Relaxed surfaces of Hg3Ti5Re4 (P4/mmm)

Miller indices refer to the conventional cell with roughly a = 3.1 Å, c = 20.9 Å. A slab's termination, or an adsorbate's site, needn't be the most stable one. Unless it was free, the lattice is the bulk crystal's, which may come from another functional.

A (001) slab (3 Hg, 4 Re and 5 Ti atoms), relaxed in r2SCAN+rVV10 with the first 7 atoms held:
12
Lattice="3.1289 0 0 0 3.1289 0 0 0 32.8783" pbc="T T F"
Ti 0 0 11.506
Re 1.564 1.564 12.886
Ti 0 0 14.483
Re 1.564 1.564 16
Ti 0 0 17.539
Re 1.564 1.564 19.078
Ti 0 0 20.594
Hg 0 0 7.037
Hg 1.564 1.564 9.513
Re 1.564 1.564 22.191
Ti 0 0 23.591
Hg 1.564 1.564 25.537

A (111) slab (15 Hg, 20 Re and 25 Ti atoms), relaxed in r2SCAN+rVV10 with the first 22 atoms held:
60
Lattice="4.4249 0 0 2.2124 20.4971 0 0 0 25.4602" pbc="T T F"
Re 4.425 11.42 10.815
Ti 2.212 12.928 10.979
Re 4.425 14.516 11.151
Ti 2.212 15.888 11.3
Hg 4.425 17.833 11.512
Hg 2.212 20.02 11.749
Hg 2.212 1.709 11.986
Ti 4.425 3.654 12.198
Re 2.212 5.026 12.347
Ti 4.425 6.614 12.519
Re 2.212 8.121 12.683
Ti 4.425 9.652 12.849
Re 2.212 11.182 13.015
Ti 4.425 12.689 13.179
Re 2.212 14.277 13.351
Ti 4.425 15.649 13.5
Hg 2.212 17.594 13.711
Hg 4.425 19.781 13.949
Hg 4.425 1.47 14.186
Ti 2.212 3.416 14.397
Re 4.425 4.787 14.546
Ti 2.212 6.375 14.718
Hg 4.427 0.613 7.239
Hg 2.215 2.532 7.355
Ti 4.427 4.293 7.853
Re 2.213 5.683 8.077
Ti 4.423 7.159 8.213
Hg 4.423 19.394 8.154
Re 2.21 8.664 8.34
Ti 4.424 10.123 8.556
Re 2.213 11.593 8.644
Ti 4.426 13.099 8.835
Re 2.212 14.568 9.028
Ti 4.423 15.978 9.071
Hg 2.21 17.808 9.108
Hg 4.426 1.937 9.841
Ti 2.214 3.911 9.979
Re 4.425 5.302 10.172
Ti 2.212 6.874 10.36
Re 4.424 8.374 10.504
Ti 2.212 9.894 10.699
Re 4.425 7.876 14.866
Ti 2.213 9.407 14.994
Re 4.425 10.926 15.189
Ti 2.213 12.431 15.334
Re 4.425 13.997 15.519
Ti 2.213 15.4 15.73
Hg 4.425 17.502 15.958
Hg 2.215 1.391 16.588
Ti 4.425 3.317 16.609
Re 2.213 4.724 16.667
Ti 4.425 6.194 16.86
Hg 2.218 19.868 16.908
Re 2.213 7.707 17.046
Ti 4.425 9.173 17.132
Re 2.213 10.629 17.352
Ti 4.426 12.142 17.474
Re 2.213 13.624 17.602
Ti 4.425 15.021 17.819
Hg 2.212 17.052 18.005

A (001) slab (6 Hg, 8 Re and 10 Ti atoms), relaxed in r2SCAN+rVV10:
24
Lattice="3.1289 0 0 0 6.2577 0 0 0 35.0774" pbc="T T F"
Hg 0 0 7.263
Hg 1.564 1.604 9.502
Hg 1.564 4.653 9.502
Ti 0 0 11.485
Ti 0 3.129 11.498
Re 1.564 1.565 12.886
Re 1.564 4.693 12.886
Ti 0 0 14.481
Ti 0 3.129 14.482
Re 1.564 1.565 16
Re 1.564 4.692 16
Ti 0 0 17.538
Ti 0 3.129 17.54
Re 1.564 1.564 19.077
Re 1.564 4.694 19.077
Ti 0 0 20.595
Ti 0 3.129 20.597
Re 1.564 1.564 22.191
Re 1.564 4.693 22.191
Ti 0 0 23.579
Ti 0 3.129 23.593
Hg 1.564 1.524 25.575
Hg 1.564 4.733 25.575
Hg 0 3.129 27.814

A (215) slab (24 Hg, 32 Re and 40 Ti atoms), relaxed in r2SCAN+rVV10 with the first 41 atoms held:
96
Lattice="6.9963 0 0 0 21.545 0 0 0 28.0955" pbc="T T F"
Re 3.498 8.644 11.695
Ti 5.597 10.382 11.838
Re 0.7 12.043 12.007
Ti 2.799 13.726 12.169
Re 4.897 15.409 12.331
Ti 0 17.07 12.501
Re 2.099 18.808 12.644
Hg 1.399 3.181 12.831
Hg 3.498 5.488 12.779
Ti 5.597 7.566 12.805
Hg 6.297 0.874 12.884
Ti 4.198 20.34 12.857
Re 0.7 9.098 13.019
Ti 2.799 10.836 13.162
Re 4.897 12.497 13.331
Ti 0 14.18 13.493
Re 2.099 15.863 13.655
Ti 4.198 17.525 13.824
Re 6.297 19.262 13.967
Hg 0.7 5.942 14.102
Ti 2.799 8.02 14.128
Hg 3.498 1.328 14.207
Hg 5.597 3.635 14.155
Ti 1.399 20.795 14.181
Re 4.897 9.553 14.342
Ti 0 11.29 14.485
Re 2.099 12.952 14.654
Ti 4.198 14.635 14.816
Re 6.297 16.318 14.978
Ti 1.399 17.979 15.147
Re 3.498 19.717 15.291
Hg 4.897 6.397 15.426
Hg 0.7 1.782 15.53
Hg 2.799 4.089 15.478
Ti 0 8.475 15.452
Ti 5.597 21.249 15.504
Re 2.099 10.007 15.665
Ti 4.198 11.745 15.809
Re 6.297 13.406 15.978
Ti 1.399 15.089 16.14
Re 3.498 16.772 16.302
Ti 1.316 18.195 7.611
Hg 3.436 20.265 7.566
Re 6.025 16.603 7.741
Re 5.94 13.997 8.595
Ti 1.364 15.564 8.631
Hg 0.585 20.866 8.594
Re 3.502 17.18 8.72
Ti 5.603 18.862 8.842
Hg 1.024 2.102 9.192
Re 5.885 11.366 9.519
Ti 1.337 12.787 9.607
Re 3.61 14.381 9.595
Ti 5.612 16.144 10.041
Re 0.71 17.803 9.984
Hg 4.905 21.478 10.122
Hg 1.931 4.645 10.165
Ti 2.789 19.368 10.153
Re 6.305 8.418 10.511
Ti 1.415 9.945 10.585
Re 3.57 11.62 10.572
Hg 5.101 2.797 10.672
Hg 5.877 5.549 10.719
Ti 5.61 13.308 11.012
Re 0.731 14.912 11.001
Ti 2.803 16.589 11.221
Re 4.894 18.368 11.309
Ti 1.349 7.175 11.412
Hg 2.136 0.436 11.472
Ti 0.005 19.902 11.504
Ti 5.665 18.414 16.433
Re 0.767 20.052 16.584
Ti 2.687 0.083 16.723
Hg 2.061 6.735 16.843
Ti 4.214 8.89 16.772
Re 6.282 10.468 16.995
Ti 1.411 12.19 17.047
Hg 0 4.278 17.121
Hg 4.85 2.052 17.228
Re 3.504 13.88 17.314
Ti 5.673 15.54 17.419
Re 0.754 17.194 17.644
Ti 2.711 18.824 17.639
Ti 1.386 9.309 18.018
Hg 6.228 7.156 18.076
Hg 4.055 4.77 18.329
Re 3.509 10.939 18.302
Ti 5.676 12.688 18.403
Re 0.769 14.347 18.608
Ti 2.716 15.953 18.629
Ti 5.647 9.915 19.386
Hg 3.585 7.734 19.475
Re 0.759 11.495 19.476
Ti 2.747 13.075 19.594
Hg 0.625 8.127 20.548
Ti 2.567 10.243 20.485

A (213) slab (24 Hg, 32 Re and 40 Ti atoms), relaxed in r2SCAN+rVV10 with the first 40 atoms held:
96
Lattice="6.9963 0 0 -1.3993 20.8053 0 0 0 27.1345" pbc="T T F"
Re 6.297 10.307 11.34
Re 3.498 16.653 11.461
Ti 4.198 5.765 11.562
Ti 1.399 11.955 11.715
Ti 5.597 18.146 11.868
Re 6.297 7.257 11.968
Re 3.498 13.604 12.09
Hg 0.7 20.204 12.159
Ti 1.399 8.963 12.331
Hg 4.198 1.694 12.4
Ti 5.597 15.23 12.469
Hg 6.297 3.989 12.642
Re 3.498 10.589 12.711
Re 0.7 16.936 12.832
Ti 1.399 6.047 12.932
Ti 5.597 12.238 13.085
Ti 2.799 18.428 13.239
Re 3.498 7.54 13.339
Re 0.7 13.886 13.46
Hg 4.897 20.487 13.529
Ti 5.597 9.245 13.702
Hg 1.399 1.976 13.771
Ti 2.799 15.513 13.839
Hg 3.498 4.271 14.012
Re 0.7 10.871 14.081
Re 4.897 17.218 14.202
Ti 5.597 6.329 14.303
Ti 2.799 12.52 14.456
Ti 0 18.711 14.609
Re 0.7 7.822 14.709
Re 4.897 14.169 14.831
Hg 2.099 20.769 14.9
Hg 5.597 2.259 15.141
Ti 2.799 9.527 15.072
Ti 0 15.795 15.21
Hg 0.7 4.554 15.383
Re 4.897 11.154 15.452
Re 2.099 17.5 15.573
Ti 2.799 6.612 15.673
Ti 0 12.802 15.826
Re 4.934 15.682 7.65
Ti -0.027 17.119 7.842
Hg 4.267 1.447 8.09
Hg 2.026 19.455 8.142
Re 4.495 12.423 8.268
Ti -0.051 14.298 8.431
Re 4.517 9.829 8.812
Re 2.049 15.84 8.788
Hg 4.611 4.223 8.919
Ti -0.1 11.381 9.038
Ti 4.122 17.496 8.963
Hg -0.871 19.543 9.179
Re 2.171 12.884 9.274
Re 4.861 7.002 9.4
Ti -0.006 8.467 9.648
Re 2.194 10.09 9.838
Ti 4.224 14.636 9.795
Hg 1.941 1.207 9.884
Ti -0.07 5.643 10.134
Re -0.685 16.313 10.136
Hg 6.248 2.091 10.326
Ti 1.426 17.803 10.424
Ti 4.21 11.685 10.545
Re 2.057 7.128 10.607
Re -0.687 13.29 10.697
Hg 3.592 19.953 10.742
Hg 2.132 3.878 10.912
Ti 4.207 8.708 11.084
Ti 1.405 14.924 11.127
Re 4.882 8.118 16.091
Ti 4.245 18.899 16.082
Re 2.098 14.457 16.225
Ti 0.013 9.817 16.362
Hg 0.64 0.234 16.494
Ti 4.264 16.034 16.554
Hg 4.81 4.718 16.74
Re 2.104 11.457 16.84
Re -0.629 17.623 16.917
Ti -0.039 6.859 16.985
Hg 2.631 2.406 17.168
Ti 4.275 13.086 17.156
Ti 1.287 19.22 17.213
Re 2.111 8.41 17.456
Re -0.642 14.696 17.596
Hg 4.83 0.266 17.831
Ti 4.27 10.136 17.766
Ti 1.332 16.32 17.797
Re -0.63 11.762 18.183
Hg 2.237 5.119 18.264
Hg 6.628 2.458 18.437
Ti 4.274 7.263 18.414
Ti 1.315 13.343 18.419
Re 6.357 8.829 18.681
Ti 1.352 10.363 19.003
Hg 6.36 5.183 19.256
Ti 1.143 7.444 19.546

A (216) slab (27 Hg, 36 Re and 45 Ti atoms), relaxed in r2SCAN+rVV10 with the first 60 atoms held:
108
Lattice="6.9963 0 0 -2.7985 22.0391 0 0 0 29.866" pbc="T T F"
Ti 1.399 7.574 12.045
Hg 6.297 5.498 12.143
Re 3.498 9.117 12.166
Ti 5.597 10.86 12.204
Hg 4.198 3.198 12.334
Re 0.7 12.528 12.274
Ti 2.799 14.218 12.334
Re 4.897 15.907 12.395
Hg 2.099 0.898 12.525
Ti 0 17.576 12.464
Re 2.099 19.319 12.503
Ti 4.198 20.861 12.624
Ti 5.597 8.107 13.338
Hg 3.498 6.031 13.437
Re 0.7 9.65 13.46
Ti 2.799 11.393 13.498
Hg 1.399 3.731 13.628
Re 4.897 13.061 13.567
Ti 0 14.751 13.628
Re 2.099 16.44 13.689
Hg 6.297 1.431 13.819
Ti 4.198 18.109 13.758
Re -0.7 19.852 13.796
Ti 1.399 21.395 13.917
Ti 2.799 8.64 14.632
Hg 0.7 6.564 14.731
Re 4.897 10.183 14.753
Ti 0 11.926 14.792
Hg 5.597 4.264 14.922
Re 2.099 13.594 14.861
Ti 4.198 15.284 14.922
Re -0.7 16.973 14.982
Hg 3.498 1.965 15.113
Ti 1.399 18.642 15.052
Re 3.498 20.385 15.09
Ti -1.399 21.928 15.211
Ti 0 9.173 15.926
Hg 4.897 7.097 16.025
Re 2.099 10.716 16.047
Ti 4.198 12.459 16.086
Hg 2.799 4.797 16.215
Re -0.7 14.127 16.155
Ti 1.399 15.817 16.215
Re 3.498 17.506 16.276
Ti -1.399 19.175 16.345
Hg 0.7 2.498 16.406
Re 0.7 20.918 16.384
Ti 5.597 0.421 16.505
Ti 4.198 9.706 17.22
Hg 2.099 7.63 17.318
Re -0.7 11.249 17.341
Ti 1.399 12.992 17.379
Re 3.498 14.66 17.449
Hg 0 5.33 17.509
Ti -1.399 16.35 17.509
Re 0.7 18.04 17.57
Ti 2.799 19.708 17.639
Hg 4.897 3.031 17.7
Re -2.099 21.451 17.678
Ti 2.799 0.955 17.799
Hg 3.506 21.085 7.551
Ti 1.732 18.747 7.675
Hg 4.965 1.755 8.253
Hg 0.52 21.24 8.553
Ti -1.495 19.132 8.729
Ti 1.422 15.987 8.762
Re 3.445 17.539 8.8
Hg 2.472 2.521 9.764
Re 3.419 14.781 9.828
Ti 1.488 13.174 9.914
Ti -1.473 16.45 9.938
Re 0.691 18.208 9.896
Hg -2.054 21.965 9.974
Ti 2.802 19.837 10.104
Hg -0.309 3.161 10.453
Re 3.468 12.006 10.979
Ti 1.582 10.344 11.068
Ti -1.471 13.677 11.099
Re 0.696 15.341 11.091
Hg 4.91 0.373 11.211
Re -2.085 18.763 11.178
Ti 2.781 17.042 11.255
Ti -0.034 20.348 11.308
Ti 1.408 10.212 18.545
Re 3.499 11.777 18.643
Ti -1.405 13.553 18.629
Ti 2.788 16.82 18.617
Re 0.664 15.238 18.746
Hg -0.682 8.16 18.771
Re 2.057 21.834 18.761
Ti 0.019 20.257 18.859
Re -2.154 18.548 18.959
Hg 4.207 5.756 19.057
Ti 2.777 14.065 19.782
Ti 5.606 10.833 19.85
Re 0.68 12.419 19.928
Hg 3.461 8.702 19.999
Ti 0.06 17.455 20.003
Re 4.779 15.865 20.118
Re 2.525 18.741 20.076
Ti 2.791 11.427 21.136
Re 4.891 13.121 21.149
Re 2.447 16.312 21.094
Ti 0.023 14.739 21.153
Hg 0.777 9.437 21.382
Re 2.343 13.729 22.104
Ti 0.068 12.172 22.315
Hg 4.955 10.092 22.483

A (214) slab (24 Hg, 32 Re and 40 Ti atoms), relaxed in r2SCAN+rVV10 with the first 42 atoms held:
96
Lattice="6.9963 0 0 2.7985 21.1321 0 0 0 27.6498" pbc="T T F"
Hg 2.799 1.482 11.646
Ti 4.198 12.048 11.646
Hg 3.498 20.309 11.554
Hg 4.897 3.788 11.739
Ti 6.996 5.861 11.895
Re 6.297 13.718 11.913
Re 2.099 7.377 12.204
Ti 8.396 15.366 12.186
Re 3.498 17.091 12.438
Ti 4.198 9.102 12.456
Re 6.297 10.75 12.729
Ti 5.597 18.607 12.747
Hg 7.696 20.679 12.903
Hg 6.996 1.853 12.996
Ti 8.396 12.419 12.996
Hg 2.099 4.159 13.088
Ti 4.198 6.231 13.244
Re 3.498 14.089 13.263
Ti 5.597 15.736 13.536
Re 6.297 7.747 13.553
Ti 1.399 9.473 13.805
Re 7.696 17.461 13.787
Re 3.498 11.12 14.078
Ti 2.799 18.977 14.096
Hg 4.198 2.224 14.345
Ti 5.597 12.79 14.345
Hg 4.897 21.05 14.253
Hg 6.297 4.53 14.437
Ti 1.399 6.602 14.593
Re 7.696 14.459 14.612
Re 3.498 8.118 14.903
Ti 2.799 16.107 14.885
Re 4.897 17.832 15.137
Ti 5.597 9.843 15.154
Re 7.696 11.491 15.427
Ti 6.996 19.348 15.446
Hg 6.297 0.288 15.602
Hg 1.399 2.594 15.694
Ti 2.799 13.16 15.694
Hg 3.498 4.9 15.786
Ti 5.597 6.973 15.943
Re 4.897 14.83 15.961
Ti 3.087 17.194 7.606
Hg 4.803 19.548 7.772
Ti 2.84 14.285 8.317
Re 4.835 15.828 8.547
Hg 1.518 1.188 8.656
Ti 6.902 17.417 8.696
Hg 8.932 19.609 8.753
Ti 2.884 11.342 9.097
Re 4.825 12.938 9.228
Ti 6.925 14.586 9.54
Re 9.079 16.337 9.73
Ti 2.894 8.408 9.907
Hg 5.63 1.33 10.015
Re 4.844 10.041 10.009
Hg 0.687 3.661 10.07
Ti 4.226 17.917 10.114
Hg 6.369 20.049 10.212
Ti 6.921 11.676 10.342
Re 2.092 13.328 10.547
Ti 2.898 5.559 10.663
Re 4.831 7.125 10.888
Ti 4.182 14.996 10.92
Ti 6.929 8.747 11.143
Re 6.311 16.714 11.074
Re 2.097 10.367 11.355
Ti 8.383 18.262 11.376
Ti 6.973 16.459 16.137
Re 7.698 8.492 16.262
Ti 2.796 10.239 16.474
Re 9.134 17.974 16.522
Re 4.89 11.891 16.802
Ti 6.985 13.503 16.837
Ti 4.183 19.547 16.841
Hg 7.655 5.237 17.141
Hg 5.693 2.684 17.326
Ti 2.782 7.402 17.34
Re 4.89 8.912 17.543
Re 2.022 15.133 17.451
Ti 4.257 16.778 17.548
Hg 3.61 0.248 17.571
Re 6.311 18.373 17.636
Ti 6.974 10.598 17.787
Re 2.032 12.403 18.191
Ti 4.31 13.899 18.329
Hg 2.844 2.945 18.511
Re 6.704 15.429 18.462
Hg 5.096 5.64 18.58
Ti 7.102 7.787 18.8
Re 2.162 9.473 18.858
Ti 4.268 11.02 19.133
Re 6.707 12.916 19.167
Hg 2.302 5.742 19.583
Ti 4.228 8.197 19.847
Re 6.261 9.655 19.991

A (102) slab (24 Hg, 32 Re and 40 Ti atoms), relaxed in r2SCAN+rVV10 with the first 40 atoms held:
96
Lattice="6.2577 0 0 0 21.3166 0 0 0 26.664" pbc="T T F"
Ti 0 12.661 11.238
Ti 3.129 12.661 11.238
Hg 1.564 17.837 11.191
Hg 4.693 17.837 11.191
Re 1.564 7.809 11.385
Re 4.693 7.809 11.385
Ti 0 3.055 11.561
Ti 3.129 3.055 11.561
Ti 0 15.506 12.112
Ti 3.129 15.506 12.112
Re 1.564 10.752 12.288
Re 4.693 10.752 12.288
Ti 0 5.9 12.435
Ti 3.129 5.9 12.435
Hg 1.564 0.724 12.482
Hg 4.693 0.724 12.482
Re 1.564 13.728 13.202
Re 4.693 13.728 13.202
Ti 0 8.821 13.332
Ti 3.129 8.821 13.332
Hg 0 19.48 13.332
Hg 3.129 19.48 13.332
Re 1.564 3.914 13.462
Re 4.693 3.914 13.462
Ti 0 11.742 14.229
Ti 3.129 11.742 14.229
Hg 1.564 16.918 14.182
Hg 4.693 16.918 14.182
Re 1.564 6.891 14.376
Re 4.693 6.891 14.376
Ti 0 2.136 14.552
Ti 3.129 2.136 14.552
Ti 0 14.588 15.103
Ti 3.129 14.588 15.103
Re 1.564 9.833 15.279
Re 4.693 9.833 15.279
Ti 0 4.982 15.426
Ti 3.129 4.982 15.426
Hg 1.564 21.122 15.473
Hg 4.693 21.122 15.473
Ti 0 10.311 7.519
Hg 0 21.057 7.583
Re 1.381 6.162 7.675
Re 4.877 6.162 7.675
Hg 1.553 18.459 8.078
Hg 4.705 18.459 8.078
Ti 3.129 4.327 8.211
Ti 3.129 13.301 8.29
Hg 3.129 20.918 8.313
Re 1.841 8.667 8.411
Re 4.417 8.667 8.411
Ti 0 13.305 8.368
Ti 0 4.122 8.458
Re 1.567 11.504 9.233
Re 4.691 11.504 9.233
Ti 0 16.301 9.218
Ti 3.129 16.29 9.184
Hg 1.592 1.892 9.273
Hg 4.665 1.892 9.273
Ti 3.129 6.783 9.587
Ti 0 6.86 9.591
Re 1.574 14.517 10.111
Re 4.683 14.517 10.111
Re 1.565 4.837 10.428
Re 4.693 4.837 10.428
Ti 0 9.704 10.395
Ti 3.129 9.726 10.452
Hg 0 20.472 10.468
Ti 0 7.916 16.212
Re 1.564 12.806 16.236
Re 4.693 12.806 16.236
Hg 3.129 18.487 16.196
Ti 3.129 7.938 16.269
Re 1.554 3.126 16.553
Re 4.703 3.126 16.553
Ti 3.129 10.783 17.073
Ti 0 10.859 17.077
Ti 3.129 1.342 17.446
Re 1.562 6.138 17.431
Re 4.696 6.138 17.431
Hg 1.536 15.751 17.391
Hg 4.721 15.751 17.391
Ti 0 1.353 17.48
Ti 3.129 13.521 18.206
Ti 3.129 4.338 18.296
Re 1.288 8.976 18.253
Re 4.969 8.976 18.253
Ti 0 4.342 18.374
Hg 0 18.041 18.351
Ti 0 13.315 18.453
Hg 1.576 20.5 18.586
Hg 4.681 20.5 18.586
Re 1.748 11.481 18.989
Re 4.51 11.481 18.989
Ti 3.129 7.331 19.145
Hg 3.129 17.902 19.081

A (212) slab (24 Hg, 32 Re and 40 Ti atoms), relaxed in r2SCAN+rVV10 with the first 40 atoms held:
96
Lattice="6.9963 0 0 1.3993 20.5686 0 0 0 27.0047" pbc="T T F"
Ti 6.996 5.069 11.337
Re 2.099 9.616 11.419
Ti 4.198 14.263 11.487
Hg 6.297 19.247 11.509
Re 2.099 6.532 11.843
Hg 6.996 0.952 11.903
Ti 4.198 11.236 11.903
Re 6.297 15.941 11.963
Hg 2.099 3.226 12.297
Ti 4.198 8.209 12.318
Re 6.297 12.856 12.386
Ti 1.399 17.403 12.468
Ti 4.198 5.26 12.723
Re 6.297 9.807 12.805
Ti 1.399 14.454 12.873
Hg 3.498 19.437 12.895
Re 6.297 6.722 13.229
Hg 4.198 1.142 13.289
Ti 1.399 11.427 13.289
Re 3.498 16.131 13.349
Hg 6.297 3.416 13.683
Ti 1.399 8.399 13.705
Re 3.498 13.047 13.773
Ti 5.597 17.593 13.854
Ti 1.399 5.45 14.11
Re 3.498 9.997 14.191
Ti 5.597 14.644 14.259
Hg 7.696 19.628 14.281
Re 3.498 6.913 14.615
Hg 1.399 1.333 14.675
Ti 5.597 11.617 14.675
Re 7.696 16.321 14.735
Hg 3.498 3.606 15.069
Ti 5.597 8.59 15.091
Re 7.696 13.237 15.159
Ti 2.799 17.784 15.241
Ti 5.597 5.641 15.496
Re 0.7 10.187 15.578
Ti 2.799 14.835 15.646
Hg 4.897 19.818 15.668
Hg 7.196 17.526 6.868
Re 7.718 15.001 8.029
Ti 2.76 16.593 8.286
Re 7.331 12.343 8.489
Hg 4.858 18.686 8.63
Hg 0.382 3.707 8.75
Ti 2.821 13.781 8.798
Hg 0.583 0.945 8.885
Re 7.297 9.218 8.907
Ti 2.71 10.831 9.199
Re 4.838 15.368 9.227
Re 0.687 6.44 9.262
Hg 3.707 0.866 9.525
Re 4.987 12.35 9.525
Ti 2.787 7.884 9.618
Ti 6.941 16.885 9.611
Ti 2.749 5.033 9.924
Re 4.967 9.466 9.927
Hg 2.016 18.893 9.931
Ti 7.016 14.046 10.239
Re 4.847 6.481 10.47
Ti 7.008 11.043 10.637
Re 2.111 15.707 10.58
Hg 4.867 3.184 10.668
Re 2.122 12.634 10.987
Ti 4.206 17.188 11.027
Ti 7.002 8.038 11.056
Re 0.682 7.112 16.019
Ti 2.812 11.809 15.986
Re 4.923 16.476 16.151
Ti 2.808 8.792 16.391
Hg 0.577 3.672 16.462
Re 4.906 13.436 16.566
Ti 7.051 17.931 16.599
Hg 6.357 0.751 16.754
Ti 2.757 5.792 16.824
Re 4.901 10.397 16.97
Ti 7.077 15 17.016
Hg 3.634 1.622 17.334
Re 4.895 7.313 17.398
Ti 7.086 12.008 17.396
Re 2.182 16.622 17.503
Ti 7.061 9.029 17.821
Ti 4.151 18.119 17.826
Re 2.161 13.589 17.92
Hg 5.121 3.99 18.165
Ti 7.059 6.114 18.285
Re 2.17 10.624 18.325
Ti 4.121 15.188 18.282
Re 2.137 7.687 18.638
Ti 4.112 12.179 18.654
Hg 1.607 19.148 18.661
Hg 2.091 3.938 19.035
Hg 1.276 1.188 19.144
Ti 4.147 9.175 19.059
Ti 3.862 6.227 19.421
